Relaxed surfaces of Mn3In2Cl8 (R-3m)

Miller indices refer to the conventional cell with roughly a = 7.5 Å, c = 22.0 Å. A slab's termination, or an adsorbate's site, needn't be the most stable one. Unless it was free, the lattice is the bulk crystal's, which may come from another functional.

A (02-21) slab (32 Cl, 8 In and 12 Mn atoms), relaxed in r2SCAN+rVV10+U with the first 18 atoms held:
52
Lattice="7.4304 0 0 -3.7152 14.9847 0 0 0 26.5012" pbc="T T F"
In 3.715 3.293 11.118
Mn 0 7.032 11.658
Mn -1.858 14.524 11.658
Mn 1.858 14.524 11.658
In 3.715 10.771 12.199
Cl 3.715 0.785 12.836
Cl 0 0.82 12.927
Cl -1.784 8.259 12.962
Cl 1.784 8.259 12.962
Cl -1.931 12.836 13.539
Cl 1.931 12.836 13.539
Cl 0 5.291 13.574
Cl 3.715 5.325 13.665
In 0 10.325 14.302
Mn 1.858 6.571 14.843
Mn 5.573 6.571 14.843
Mn 3.715 14.064 14.843
In 3.715 2.818 15.384
Cl -1.801 14.056 7.031
Cl 1.801 14.056 7.031
Cl 0 7.06 7.117
Cl 3.715 6.459 7.281
In 0 1.302 7.374
In 3.715 11.943 7.675
Mn 0 14.693 8.537
Mn 1.896 7.416 8.624
Mn 5.534 7.416 8.624
Cl 3.715 9.032 9.381
Cl 1.969 1.173 9.71
Cl 5.461 1.173 9.71
Cl 0 8.839 9.901
Cl 1.767 5.772 10.397
Cl 5.663 5.772 10.397
Cl 0 13.136 10.441
Cl 3.715 13.285 10.381
Cl 1.767 0.339 16.104
Cl 5.663 0.339 16.104
Cl 0 7.81 16.121
Cl 3.715 7.959 16.06
Cl 3.715 12.256 16.6
Cl 1.969 4.938 16.791
Cl 5.461 4.938 16.791
Cl 0 12.063 17.12
Mn -1.819 13.679 17.877
Mn 1.819 13.679 17.877
Mn 3.715 6.402 17.964
In 0 9.152 18.826
In 0 4.809 19.127
Cl 0 14.635 19.221
Cl 3.715 14.035 19.385
Cl 1.914 7.039 19.47
Cl 5.516 7.039 19.47

A (11-23) slab (64 Cl, 16 In and 24 Mn atoms), relaxed in r2SCAN+rVV10+U with the first 42 atoms held:
104
Lattice="12.8699 0 0 -4.29 16.5877 0 0 0 27.6478" pbc="T T F"
Mn 3.217 0.832 11.525
Mn 9.652 0.832 11.525
In 10.725 4.916 11.493
Mn 1.072 9.126 11.525
Mn 7.507 9.126 11.525
In 8.58 13.21 11.493
In 6.435 5.042 11.556
In 4.29 13.336 11.556
Cl 11.755 2.118 12.087
Cl 9.61 10.412 12.087
Cl 5.32 2.052 12.218
Cl 3.175 10.346 12.218
Cl 2.145 6.998 12.536
Cl 0 15.292 12.536
Cl 8.495 7.041 12.558
Cl 6.35 15.335 12.558
Mn 6.435 0 13.185
Mn 4.29 8.294 13.185
Cl 2.23 1.253 13.813
Cl 8.58 1.295 13.835
Cl 0.085 9.547 13.813
Cl 6.435 9.589 13.835
Cl 5.405 6.242 14.153
Cl 3.26 14.535 14.153
Cl -1.03 6.176 14.284
Cl -3.175 14.47 14.284
In 4.29 3.252 14.815
Mn 1.072 7.462 14.846
Mn 7.507 7.462 14.846
In 2.145 11.546 14.815
Mn -1.072 15.756 14.846
Mn 5.362 15.756 14.846
In 0 3.378 14.878
In -2.145 11.671 14.878
Cl 5.32 0.454 15.408
Cl 3.175 8.748 15.408
Cl 11.755 0.388 15.54
Cl 9.61 8.682 15.54
Cl 8.58 5.334 15.858
Cl 2.06 5.377 15.879
Cl 6.435 13.628 15.858
Cl -0.085 13.67 15.879
Cl 8.321 2 6.641
Cl 6.176 10.294 6.641
Cl 1.342 2.105 7.72
Cl -0.803 10.399 7.72
In 0.06 7.431 7.824
In -2.085 15.724 7.824
In 4.577 7.108 7.997
In 2.432 15.402 7.997
Mn 9.669 2.44 8.364
Mn 7.524 10.734 8.364
Cl 2.221 5.598 8.509
Cl 0.076 13.892 8.509
Cl 5.363 4.331 8.714
Cl 3.218 12.625 8.714
Mn 3.204 3.321 8.814
Cl 11.57 3.879 8.83
Mn 1.059 11.615 8.814
Cl 9.425 12.173 8.83
Cl 10.849 0.428 9.228
Cl 4.182 0.891 9.177
Cl 8.704 8.722 9.228
Cl 2.037 9.185 9.177
Mn 0.059 1.893 9.857
Mn -2.086 10.187 9.857
Cl 8.592 2.877 10.519
Cl 6.447 11.171 10.519
Cl -0.96 7.994 10.566
Cl -3.105 16.288 10.566
Cl 5.4 7.824 10.92
Cl 3.255 16.118 10.92
Cl 2.047 3.117 10.996
Cl -0.098 11.411 10.996
Mn 10.687 6.597 16.53
Mn 8.542 14.891 16.53
Cl -0.045 7.868 17.152
Cl 6.591 7.918 17.213
Cl -2.19 16.162 17.152
Cl 4.446 16.212 17.213
Cl 5.466 4.471 17.363
Cl 3.321 12.765 17.363
Cl -0.998 4.555 17.572
Cl -3.143 12.849 17.572
Mn 1.074 5.724 18.085
Mn -1.071 14.017 18.085
In 10.888 1.405 18.323
In 6.473 1.539 18.251
Mn 7.598 5.58 18.268
In 8.743 9.698 18.323
In 4.328 9.833 18.251
Mn 5.453 13.874 18.268
Cl 9.63 6.894 18.803
Cl 7.485 15.188 18.803
Cl 8.519 3.368 18.851
Cl 6.374 11.662 18.851
Cl 2.3 3.839 19.19
Mn 4.196 5.307 19.242
Cl 2.688 7.181 19.224
Cl 0.155 12.132 19.19
Mn 2.051 13.6 19.242
Cl 0.543 15.475 19.224
Cl 6.187 5.953 20.332
Cl 4.042 14.247 20.332

A (01-18) slab (80 Cl, 20 In and 30 Mn atoms), relaxed in r2SCAN+rVV10+U:
130
Lattice="7.4304 0 0 0 37.387 0 0 0 27.1028" pbc="T T F"
Cl 7.149 2.63 7.356
Cl 7.149 21.324 7.356
Cl 6.396 6.642 7.574
Cl 6.396 25.336 7.574
Cl 7.167 17.188 8.006
Cl 7.167 35.881 8.006
In 7.228 12.566 8.061
Cl 3.49 17.08 8.119
In 7.228 31.26 8.061
Cl 3.49 35.774 8.119
Mn 7.08 4.642 8.647
Mn 7.08 23.336 8.647
Mn 7.135 0.778 8.818
Mn 7.135 19.471 8.818
In 1.141 8.232 9.075
In 1.141 26.926 9.075
Cl 1.725 14.192 9.267
Cl 5.317 14.196 9.307
Cl 1.725 32.885 9.267
Cl 5.317 32.89 9.307
In 4.218 7.034 9.526
In 4.218 25.728 9.526
Mn 1.69 16.69 9.715
Mn 5.259 16.705 9.75
Mn 1.69 35.384 9.715
Mn 5.259 35.399 9.75
Cl 1.643 5.181 9.754
Cl 1.643 23.874 9.754
Cl 1.606 0.544 10.212
Cl 1.606 19.238 10.212
Cl 5.299 0.574 10.307
Cl 5.332 4.592 10.255
Cl 5.299 19.267 10.307
Cl 5.332 23.285 10.255
Cl 7.3 11.031 10.486
Cl 3.574 11.136 10.451
Cl 7.3 29.724 10.486
Cl 3.574 29.829 10.451
Mn 3.526 13.693 10.986
Mn 3.526 32.387 10.986
Cl 7.201 16.422 11.374
Cl 7.201 35.116 11.374
Cl 3.479 16.209 11.536
Cl 3.479 34.903 11.536
In 3.294 2.962 11.702
Cl 5.642 8.215 11.715
In 3.294 21.655 11.702
Cl 5.642 26.908 11.715
Cl 1.736 8.217 11.824
Cl 1.736 26.911 11.824
Mn 1.749 10.702 12.221
Mn 5.422 10.696 12.21
Mn 1.749 29.396 12.221
Mn 5.422 29.39 12.21
Cl 1.725 13.177 12.66
Cl 1.725 31.871 12.66
Cl 5.259 13.169 12.769
Cl 5.259 31.862 12.769
In 7.21 0.626 13.026
In 7.21 19.32 13.026
Cl 7.309 5.337 13.194
Cl 3.589 5.429 13.237
Cl 7.309 24.03 13.194
Cl 3.589 24.123 13.237
Mn 7.338 7.852 13.551
Mn 7.338 26.545 13.551
Cl 3.589 10.275 13.866
Cl 7.309 10.367 13.908
Cl 3.589 28.968 13.866
Cl 7.309 29.06 13.908
In 7.21 15.077 14.076
In 7.21 33.771 14.076
Cl 5.259 2.535 14.334
Cl 5.259 21.228 14.334
Cl 1.725 2.526 14.443
Cl 1.725 21.22 14.443
Mn 1.749 5.001 14.881
Mn 5.422 5.008 14.893
Mn 1.749 23.695 14.881
Mn 5.422 23.701 14.893
Cl 1.736 7.486 15.279
Cl 1.736 26.18 15.279
Cl 5.642 7.489 15.387
In 3.294 12.742 15.401
Cl 5.642 26.182 15.387
In 3.294 31.435 15.401
Cl 3.479 18.188 15.566
Cl 3.479 36.881 15.566
Cl 7.201 17.975 15.729
Cl 7.201 36.668 15.729
Mn 3.526 2.01 16.117
Mn 3.526 20.704 16.117
Cl 7.3 4.673 16.617
Cl 7.3 23.366 16.617
Cl 3.574 4.568 16.652
Cl 3.574 23.261 16.652
Cl 5.332 11.112 16.848
Cl 5.299 15.13 16.796
Cl 5.332 29.805 16.848
Cl 5.299 33.824 16.796
Cl 1.606 15.159 16.891
Cl 1.606 33.853 16.891
Cl 1.643 10.523 17.349
Cl 1.643 29.216 17.349
Mn 1.69 17.707 17.388
Mn 5.259 17.692 17.353
Mn 1.69 36.4 17.388
Mn 5.259 36.385 17.353
In 4.218 8.669 17.577
In 4.218 27.363 17.577
Cl 1.725 1.512 17.836
Cl 5.317 1.507 17.796
Cl 1.725 20.205 17.836
Cl 5.317 20.201 17.796
In 1.141 7.471 18.028
In 1.141 26.165 18.028
Mn 7.135 14.926 18.285
Mn 7.135 33.62 18.285
Mn 7.08 11.061 18.456
Mn 7.08 29.755 18.456
In 7.228 3.137 19.042
Cl 3.49 17.317 18.984
In 7.228 21.831 19.042
Cl 3.49 36.01 18.984
Cl 7.167 17.209 19.097
Cl 7.167 35.903 19.097
Cl 6.396 9.062 19.529
Cl 6.396 27.755 19.529
Cl 7.149 13.073 19.747
Cl 7.149 31.767 19.747

A (21-31) slab (80 Cl, 20 In and 30 Mn atoms), relaxed in r2SCAN+rVV10+U with the first 52 atoms held:
130
Lattice="17.1334 0 0 7.4661 17.1179 0 0 0 25.945" pbc="T T F"
In 3.27 3.459 10.7
In 11.837 3.459 10.7
Cl 6.237 2.812 10.845
Cl 14.804 2.812 10.845
Cl 10.034 11.279 10.94
Cl 18.6 11.279 10.94
Mn 12.3 10.172 11.111
Mn 20.866 10.172 11.111
Cl 5.999 9.064 11.282
Cl 14.566 9.064 11.282
Cl 2.33 0.414 11.378
Cl 10.896 0.414 11.378
In 12.763 16.884 11.522
In 21.329 16.884 11.522
Cl 4.689 5.81 12.006
Cl 13.256 5.81 12.006
Cl 8.36 14.397 12.075
Cl 16.927 14.397 12.075
Mn 6.955 4.734 12.32
Mn 15.522 4.734 12.32
Mn 10.689 13.293 12.32
Mn 19.255 13.293 12.32
Cl 9.222 3.659 12.634
Cl 17.788 3.659 12.634
Cl 13.017 12.189 12.565
Cl 21.584 12.189 12.565
In 8.614 9.703 13.118
In 17.181 9.703 13.118
Cl 11.581 9.055 13.262
Cl 20.148 9.055 13.262
Cl 7.912 0.405 13.358
Cl 16.479 0.405 13.358
Mn 9.077 16.415 13.529
Mn 17.644 16.415 13.529
Cl 11.343 15.308 13.7
Cl 19.91 15.308 13.7
Cl 7.674 6.657 13.795
Cl 16.241 6.657 13.795
In 10.641 6.009 13.939
In 19.208 6.009 13.939
Cl 10.034 12.053 14.423
Cl 18.6 12.053 14.423
Cl 6.238 3.523 14.492
Cl 14.805 3.523 14.492
Mn 8.567 2.419 14.738
Mn 17.133 2.419 14.738
Mn 12.3 10.978 14.738
Mn 20.866 10.978 14.738
Cl 2.328 1.315 14.983
Cl 10.895 1.315 14.983
Cl 5.999 9.903 15.052
Cl 14.566 9.903 15.052
Cl 10.364 10.087 6.681
Cl 18.931 10.087 6.681
Cl 6.676 1.979 7.266
Cl 15.243 1.979 7.266
Cl 5.728 8.256 7.613
Cl 14.294 8.256 7.613
Mn 12.275 9.473 7.792
Mn 20.841 9.473 7.792
Cl 9.493 16.897 7.808
Cl 18.06 16.897 7.808
In 13.99 14.224 8.057
In 22.557 14.224 8.057
Mn 8.692 1.124 8.232
Mn 17.258 1.124 8.232
Cl 4.766 5.038 8.458
Cl 13.333 5.038 8.458
In 8.155 10.446 8.641
In 16.722 10.446 8.641
Cl 8.049 13.489 8.613
Cl 16.616 13.489 8.613
Cl 9.356 3.366 8.742
Cl 17.923 3.366 8.742
Mn 6.913 3.938 8.779
Mn 15.479 3.938 8.779
Cl 13.109 11.405 9.011
Cl 21.676 11.405 9.011
Cl 11.507 8.156 9.75
Cl 20.074 8.156 9.75
Cl 15.248 16.521 9.703
Cl 23.815 16.521 9.703
Mn 9.048 15.473 9.829
Mn 17.615 15.473 9.829
Mn 5.36 7.085 9.889
Mn 13.927 7.085 9.889
Cl 7.645 6 10.127
Cl 16.212 6 10.127
Cl 11.343 14.504 10.167
Cl 19.91 14.504 10.167
In 13.908 15.857 15.629
In 22.474 15.857 15.629
Cl 4.511 6.533 15.943
Cl 13.077 6.533 15.943
Cl 8.529 15.296 15.855
Cl 17.096 15.296 15.855
Mn 6.842 5.434 16.085
Mn 15.408 5.434 16.085
Cl 9.184 4.388 16.184
Cl 17.751 4.388 16.184
Cl 12.988 12.785 16.352
Cl 21.554 12.785 16.352
Cl 11.387 9.55 16.676
Cl 19.954 9.55 16.676
In 8.204 12.391 16.848
In 16.771 12.391 16.848
Cl 8.034 1.073 16.927
Cl 16.601 1.073 16.927
Mn 5.406 8.583 16.962
Mn 13.972 8.583 16.962
Mn 1.872 0.265 17.125
Mn 10.439 0.265 17.125
Cl 7.455 7.389 17.451
Cl 16.022 7.389 17.451
Cl 11.541 16.378 17.498
Cl 20.108 16.378 17.498
Cl 5.728 3.986 17.897
Cl 14.294 3.986 17.897
Mn 12.091 11.398 18.107
Mn 20.658 11.398 18.107
In 3.094 4.935 18.248
In 11.661 4.935 18.248
Cl 2.518 2.058 18.684
Cl 11.085 2.058 18.684
Cl 5.366 10.111 18.905
Cl 13.933 10.111 18.905
Cl 10.194 12.457 18.901
Cl 18.761 12.457 18.901
In 5.3 1.334 19.085
In 13.866 1.334 19.085

A (11-20) slab (48 Cl, 12 In and 18 Mn atoms), relaxed in r2SCAN+rVV10+U with the first 26 atoms held:
78
Lattice="12.8699 0 0 -4.29 14.8303 0 0 0 23.7016" pbc="T T F"
Cl 5.32 1.402 10.885
Cl -1.03 6.014 10.885
Cl 9.61 8.817 10.885
Cl 3.26 13.429 10.885
Mn 3.217 0 10.959
Mn 9.652 0 10.959
Cl 11.755 1.402 11.032
Cl 5.405 6.014 11.032
Mn 1.072 7.415 10.959
Mn 7.507 7.415 10.959
Cl 3.175 8.817 11.032
Cl -3.175 13.429 11.032
Mn 0 0 12.816
Cl 2.145 1.449 12.816
Cl 8.665 1.402 12.816
In 10.725 3.637 12.816
In 6.435 3.778 12.816
Cl 2.145 5.966 12.816
Cl 8.495 6.014 12.816
Mn 4.29 7.415 12.816
Cl 0.085 8.817 12.816
Cl 6.435 8.864 12.816
In 2.145 11.052 12.816
In -2.145 11.193 12.816
Cl -0.085 13.429 12.816
Cl 6.435 13.381 12.816
Cl 11.285 1.424 6.621
Cl 5.874 5.991 6.621
Cl 2.705 8.839 6.621
Cl -2.705 13.406 6.621
Cl 5.177 1.163 7.177
Cl -0.887 6.252 7.177
Cl 9.467 8.579 7.177
Cl 3.402 13.667 7.177
Mn 9.682 0.069 7.568
Mn 7.478 7.346 7.568
Mn 1.102 7.484 7.568
Mn -1.102 14.762 7.568
In -0.438 3.242 8.593
In 4.728 4.174 8.593
In 3.852 10.657 8.593
In 9.018 11.589 8.593
Mn 6.435 0 9.129
Cl 2.145 1.448 9.136
Cl 2.145 5.967 9.136
Mn -2.145 7.415 9.129
Cl 6.435 8.863 9.136
Cl 6.435 13.383 9.136
Cl 8.556 1.553 9.207
Cl 8.604 5.862 9.207
Cl -0.024 8.968 9.207
Cl 0.024 13.278 9.207
Cl 5.16 1.695 14.608
Cl -0.87 5.72 14.608
Cl 9.45 9.111 14.608
Cl 3.42 13.135 14.608
Mn 3.129 0.109 14.748
Cl 11.767 1.375 14.669
Cl 5.393 6.04 14.669
Mn 1.161 7.306 14.748
Mn 7.419 7.525 14.748
Cl 3.187 8.79 14.669
Cl -3.187 13.455 14.669
Mn 5.451 14.721 14.748
Mn 6.435 0 15.721
Mn -2.145 7.415 15.721
Cl 2.224 1.846 16.393
Cl 2.066 5.569 16.393
Cl 6.514 9.261 16.393
Cl 6.356 12.984 16.393
Cl 8.388 1.105 16.485
Cl 8.772 6.31 16.485
Cl -0.192 8.521 16.485
Cl 0.192 13.725 16.485
In 0.013 3.564 16.777
In 4.277 3.851 16.777
In 4.303 10.979 16.777
In 8.567 11.266 16.777

A (10-11) slab (32 Cl, 8 In and 12 Mn atoms), relaxed in r2SCAN+rVV10+U with the first 24 atoms held:
52
Lattice="7.4304 0 0 0 15.4384 0 0 0 25.2897" pbc="T T F"
Cl 1.784 0.132 10.207
Cl 5.646 0.132 10.207
Cl 1.931 7.851 10.207
Cl 5.499 7.851 10.207
Mn 0 1.788 10.888
Mn 3.715 9.507 10.888
Cl 1.784 3.444 11.57
Cl 5.646 3.444 11.57
Cl 1.931 11.163 11.57
Cl 5.499 11.163 11.57
In 0 5.878 11.938
In 3.715 13.597 11.938
Cl 0 0.992 13.352
Cl 3.715 1.061 13.42
Cl 3.715 8.711 13.352
Cl 0 8.781 13.42
Mn 1.858 2.682 13.979
Mn 5.573 2.682 13.979
Mn 1.858 10.401 13.979
Mn 5.573 10.401 13.979
Cl 0 4.303 14.538
Cl 3.715 12.022 14.538
Cl 3.715 4.372 14.607
Cl 0 12.091 14.607
Cl 3.715 7.311 6.932
Cl 0 15.03 6.932
Cl 0 7.035 7.199
Cl 3.715 14.754 7.199
Cl 3.715 2.584 7.783
Cl 0 10.303 7.783
Mn 1.916 0.851 7.883
Mn 5.515 0.851 7.883
Mn 1.799 8.57 7.883
Mn 5.631 8.57 7.883
Cl 0 2.582 8.443
Cl 3.715 10.302 8.443
In 3.715 5.198 9.455
In 0 12.917 9.455
In 0 7.161 16.101
In 3.715 14.88 16.101
Cl 1.961 1.956 16.446
Cl 5.47 1.956 16.446
Cl 1.755 9.675 16.446
Cl 5.676 9.675 16.446
Mn 3.715 3.706 16.963
Mn 0 11.425 16.963
Cl 2.012 5.242 17.853
Cl 5.419 5.242 17.853
Cl 1.704 12.961 17.853
Cl 5.727 12.961 17.853
In 3.715 7.291 18.486
In 0 15.01 18.486

A (11-23) slab (64 Cl, 16 In and 24 Mn atoms), relaxed in r2SCAN+rVV10+U with the first 50 atoms held:
104
Lattice="12.8699 0 0 -4.29 16.5877 0 0 0 28.9247" pbc="T T F"
Cl 2.23 1.253 11.769
Cl 8.58 1.295 11.79
Cl 0.085 9.547 11.769
Cl 6.435 9.589 11.79
Cl 5.405 6.242 12.108
Cl 3.26 14.535 12.108
Cl -1.03 6.176 12.239
Cl -3.175 14.47 12.239
In 4.29 3.252 12.77
In 0 3.378 12.833
Mn 1.072 7.462 12.802
Mn 7.507 7.462 12.802
In 2.145 11.546 12.77
In -2.145 11.671 12.833
Mn -1.072 15.756 12.802
Mn 5.362 15.756 12.802
Cl 5.32 0.454 13.364
Cl 3.175 8.748 13.364
Cl 11.755 0.388 13.495
Cl 9.61 8.682 13.495
Cl 8.58 5.334 13.813
Cl 2.06 5.377 13.835
Cl 6.435 13.628 13.813
Cl -0.085 13.67 13.835
Mn 10.725 6.63 14.462
Mn 8.58 14.923 14.462
Cl 0 7.925 15.111
Cl 6.52 7.883 15.09
Cl -2.145 16.219 15.111
Cl 4.375 16.176 15.09
Cl -1.03 4.577 15.43
Cl -3.175 12.871 15.43
Cl 5.405 4.512 15.561
Cl 3.26 12.805 15.561
In 10.725 1.588 16.092
Mn 1.072 5.797 16.123
Mn 7.507 5.797 16.123
In 8.58 9.882 16.092
Mn -1.072 14.091 16.123
Mn 5.362 14.091 16.123
In 6.435 1.713 16.155
In 4.29 10.007 16.155
Cl 9.61 7.083 16.685
Cl 7.465 15.377 16.685
Cl 3.175 7.018 16.817
Cl 1.03 15.311 16.817
Cl 2.145 3.67 17.135
Cl 0 11.964 17.135
Cl 8.495 3.712 17.156
Cl 6.35 12.006 17.156
Cl 8.81 9.064 7.341
Cl -2.599 16.535 8.123
Cl 8.793 2.996 8.432
Mn -2.046 9.626 8.444
Cl -0.115 11.07 8.43
Cl -0.582 7.729 8.496
Cl 5.452 8.057 8.853
Cl 6.624 11.757 8.89
Cl 3.342 16.284 8.876
In 10.891 4.64 9.16
In 4.194 13.369 9.3
In 8.776 13.839 9.276
In 6.5 5.391 9.389
Mn 7.45 9.482 9.414
Mn 3.237 0.594 9.636
Mn 9.633 1.031 9.577
Mn 1.061 9.185 9.558
Cl 5.196 1.949 9.996
Cl 11.759 2.104 10.015
Cl 3.154 10.351 10.064
Cl 9.589 10.614 10.269
Cl 6.322 15.324 10.411
Cl 2.211 7.049 10.499
Cl 8.478 7.118 10.47
Cl 0.056 15.163 10.552
Mn 4.337 8.329 11.115
Mn 2.185 16.572 11.081
Mn 4.25 4.981 17.843
Mn 2.098 13.224 17.809
Cl 6.379 6.391 18.373
Cl 4.224 14.504 18.426
Cl 0.113 6.229 18.513
Cl -2.044 14.435 18.454
Cl 9.715 10.939 18.656
Cl 11.837 2.861 18.909
Cl 5.529 3.017 18.929
Cl 3.281 11.202 18.861
Mn 1.092 3.935 19.348
Mn 7.488 4.372 19.288
Mn 5.374 12.368 19.367
Mn -1.015 12.071 19.511
In -0.065 16.162 19.536
In 10.529 7.714 19.649
In 2.241 8.184 19.625
In 12.704 0.325 19.766
Cl 3.094 5.27 20.049
Cl -0.189 9.796 20.035
Cl 0.982 13.496 20.072
Cl 7.016 13.824 20.429
Cl 1.931 1.97 20.494
Cl 6.55 10.483 20.494
Mn 8.481 11.927 20.481
Cl 9.033 5.018 20.802
Cl -2.375 12.49 21.583

A (21-34) slab (80 Cl, 20 In and 30 Mn atoms), relaxed in r2SCAN+rVV10+U with the first 52 atoms held:
130
Lattice="17.1334 0 0 6.4449 18.5727 0 0 0 26.6299" pbc="T T F"
Cl 3.877 0.914 11.188
Cl 12.444 0.914 11.188
Cl 7.1 10.082 11.276
Cl 15.666 10.082 11.276
Mn 3.222 3.341 11.451
Mn 11.789 3.341 11.451
Cl 5.79 15.172 11.627
Cl 14.357 15.172 11.627
Cl 2.568 5.768 11.715
Cl 11.134 5.768 11.715
In 12.937 17.806 12.166
In 21.504 17.806 12.166
Cl 5.551 4.019 12.356
Cl 14.118 4.019 12.356
Cl 8.775 13.364 12.434
Cl 17.341 13.364 12.434
Mn 4.834 6.498 12.566
Mn 13.4 6.498 12.566
Mn 8.056 15.784 12.566
Mn 16.623 15.784 12.566
Cl 7.338 18.204 12.697
Cl 15.904 18.204 12.697
Cl 4.117 8.976 12.775
Cl 12.683 8.976 12.775
In 11.742 13.762 12.965
In 20.308 13.762 12.965
Cl 7.1 7.227 13.416
Cl 15.666 7.227 13.416
Cl 10.322 16.396 13.504
Cl 18.889 16.396 13.504
Mn 6.445 9.654 13.68
Mn 15.012 9.654 13.68
Cl 2.568 2.913 13.855
Cl 11.134 2.913 13.855
Cl 5.79 12.082 13.943
Cl 14.357 12.082 13.943
In 9.715 5.547 14.394
In 18.282 5.547 14.394
Cl 8.773 10.333 14.585
Cl 17.34 10.333 14.585
Cl 5.552 1.105 14.663
Cl 14.119 1.105 14.663
Mn 4.834 3.525 14.794
Mn 13.4 3.525 14.794
Mn 8.056 12.811 14.794
Mn 16.623 12.811 14.794
Cl 4.115 5.945 14.925
Cl 12.682 5.945 14.925
Cl 7.339 15.29 15.003
Cl 15.906 15.29 15.003
In 8.519 1.503 15.193
In 17.086 1.503 15.193
In 6.268 5.502 7.609
In 14.835 5.502 7.609
Cl 6.156 14.324 7.648
Cl 14.723 14.324 7.648
Cl 1.758 1.074 8.003
Cl 10.324 1.074 8.003
Cl 7.158 2.903 8.089
Cl 15.724 2.903 8.089
Cl 9.1 5.674 8.232
Cl 17.667 5.674 8.232
In 4.818 1.087 8.312
In 13.385 1.087 8.312
Mn 9.552 3.352 8.607
Mn 18.119 3.352 8.607
Cl 3.574 3.751 9.001
Cl 12.141 3.751 9.001
Cl 11.358 9.018 9.201
Cl 19.924 9.018 9.201
Mn 6.466 15.728 9.344
Mn 15.033 15.728 9.344
In 10.173 11.523 9.4
In 18.74 11.523 9.4
Cl 14.2 18.025 9.486
Cl 22.767 18.025 9.486
Cl 8.747 16.398 10.095
Cl 17.314 16.398 10.095
Cl 5.628 7.095 10.189
Cl 14.195 7.095 10.189
Mn 1.509 0.274 10.36
Mn 10.076 0.274 10.36
Mn 4.781 9.559 10.484
Mn 13.348 9.559 10.484
Cl 12.648 11.919 10.478
Cl 21.215 11.919 10.478
In 8.724 7.57 10.714
In 17.291 7.57 10.714
Cl 9.32 2.68 10.967
Cl 17.887 2.68 10.967
Cl 7.083 4.144 15.71
Cl 15.649 4.144 15.71
Cl 10.281 13.639 15.727
Cl 18.848 13.639 15.727
Mn 9.71 16.044 15.847
Mn 18.277 16.044 15.847
Cl 5.745 9.32 16.125
Cl 14.311 9.32 16.125
Cl 8.83 7.423 16.628
Cl 17.397 7.423 16.628
Cl 8.894 18.248 16.601
Cl 17.461 18.248 16.601
In 4.545 12.04 16.759
In 13.111 12.04 16.759
Mn 4.777 0.47 16.908
Mn 13.343 0.47 16.908
Cl 11.851 16.682 16.871
Cl 20.418 16.682 16.871
Mn 8.24 9.9 17.098
Mn 16.807 9.9 17.098
Cl 4.064 2.932 17.172
Cl 12.631 2.932 17.172
Cl 7.467 12.256 17.202
Cl 16.034 12.256 17.202
In 3.306 7.88 17.498
In 11.873 7.88 17.498
Cl 10.597 10.356 17.668
Cl 19.164 10.356 17.668
Mn 6.439 3.619 18.039
Mn 15.006 3.619 18.039
Cl 6.818 1.232 18.147
Cl 15.385 1.232 18.147
Mn 7.627 6.72 18.607
Mn 16.193 6.72 18.607
Cl 5.434 5.734 18.765
Cl 14.001 5.734 18.765
Cl 8.569 4.542 18.969
Cl 17.136 4.542 18.969
Cl 7.489 8.966 19.329
Cl 16.056 8.966 19.329

A (22-43) slab (48 Cl, 12 In and 18 Mn atoms), relaxed in r2SCAN+rVV10+U with the first 28 atoms held:
78
Lattice="12.8699 0 0 2.145 15.2886 0 0 0 25.1857" pbc="T T F"
In 8.58 10.721 10.774
In 4.29 10.858 10.808
Cl 11.84 5.4 11.28
Cl 12.87 12.98 11.34
Cl 5.405 5.364 11.423
Cl 6.35 13.026 11.351
Mn 1.072 6.741 11.692
Mn 7.507 6.741 11.692
Mn 2.145 14.386 11.692
Cl 2.145 0.503 12.044
Cl 8.665 0.457 12.032
Cl 9.61 8.119 11.961
Cl 3.175 8.083 12.104
In 10.725 2.625 12.576
In 6.435 2.762 12.61
Cl 2.145 4.885 13.142
Cl 3.26 12.593 13.082
Cl 8.495 4.931 13.153
Cl 9.695 12.557 13.225
Mn 4.29 6.29 13.494
Mn 5.362 13.934 13.494
Mn 11.797 13.934 13.494
Cl 11.755 0.023 13.763
Cl 12.955 7.65 13.834
Cl 6.435 7.696 13.846
Cl 7.465 15.276 13.906
In 2.145 9.818 14.378
In 10.725 9.955 14.412
In 2.313 12.67 6.912
Cl 5.881 6.442 7.065
Cl 12.024 6.732 7.739
Cl 12.868 13.645 7.761
Cl 2.406 9.738 7.91
Cl 6.577 14.269 7.863
Mn 7.506 7.447 8.324
Cl 9.42 8.866 8.369
Cl 8.356 1.115 8.459
Mn 13.938 7.947 8.468
Cl 2.174 1.867 8.69
In 4.579 4.23 8.668
In 12.716 3.35 8.775
Mn 8.575 15.072 8.888
Cl 2.147 5.987 9.479
Cl 9.831 13.168 9.547
Cl 8.653 5.673 9.601
Cl 3.306 13.515 9.583
Mn 11.855 14.706 9.723
Mn 5.271 15.125 9.796
Mn 10.751 7.201 9.888
Cl 11.771 0.858 10.241
Cl 6.388 8.455 10.228
Cl 5.173 1.234 10.343
Cl 12.78 8.728 10.489
Cl 6.525 11.948 14.696
Cl 11.986 4.153 14.843
Cl 5.389 4.53 14.944
Cl 12.917 12.221 14.958
Mn 8.553 13.475 15.298
Mn 1.164 5.55 15.39
Mn 7.45 5.97 15.462
Cl 3.129 7.16 15.603
Cl 9.475 7.507 15.638
Cl 10.652 15.002 15.585
Cl 4.288 14.689 15.706
Mn 10.729 5.602 16.299
In 4.444 2.036 16.41
In 12.581 1.157 16.517
Cl 2.116 3.519 16.495
Cl 8.803 4.272 16.728
Mn 5.366 12.729 16.718
Cl 9.885 11.81 16.817
Mn 11.799 13.228 16.862
Cl 12.728 6.406 17.323
Cl 4.028 10.938 17.275
Cl 6.438 7.033 17.424
Cl 7.281 13.944 17.446
Cl 13.424 14.234 18.12
In 4.122 8.006 18.274
